Relaxed structures from a DFT study of gaseous Mo(CO)2(N2); name: dicarbonyl(dinitrogen)molybdenum

They can include metastable forms and fragments. An ion may have rearranged or come apart. Learned potentials proposed many of the starting structures.

The neutral form of Mo(CO)2(N2) (2 C, 1 Mo, 2 N and 2 O atoms, singlet), relaxed in ωB97X-D3(BJ):
7
pbc="F F F"
Mo -0.327 -1.147 -0.435
C -0.552 0.513 -1.326
O -0.677 1.546 -1.829
C -1.045 -0.26 1.081
O -1.46 0.32 1.992
N 1.516 -0.624 0.11
N 2.544 -0.348 0.407

The cation of Mo(CO)2(N2) (2 C, 1 Mo, 2 N and 2 O atoms, charge +1, quartet), relaxed in ωB97X-D3(BJ):
7
pbc="F F F"
Mo 0.479 0.219 -0.487
C -0.967 1.378 -1.436
O -1.772 1.993 -1.926
C -0.929 -0.342 0.844
O -1.726 -0.649 1.581
N 2.07 -0.998 0.473
N 2.844 -1.6 0.952

The anion of Mo(CO)2(N2) (2 C, 1 Mo, 2 N and 2 O atoms, charge -1, doublet), relaxed in ωB97X-D3(BJ):
7
pbc="F F F"
Mo -0.239 -1.2 -0.439
C -0.546 0.45 -1.311
O -0.737 1.485 -1.823
C -1.024 -0.317 1.037
O -1.506 0.255 1.938
N 1.523 -0.515 0.14
N 2.528 -0.158 0.459
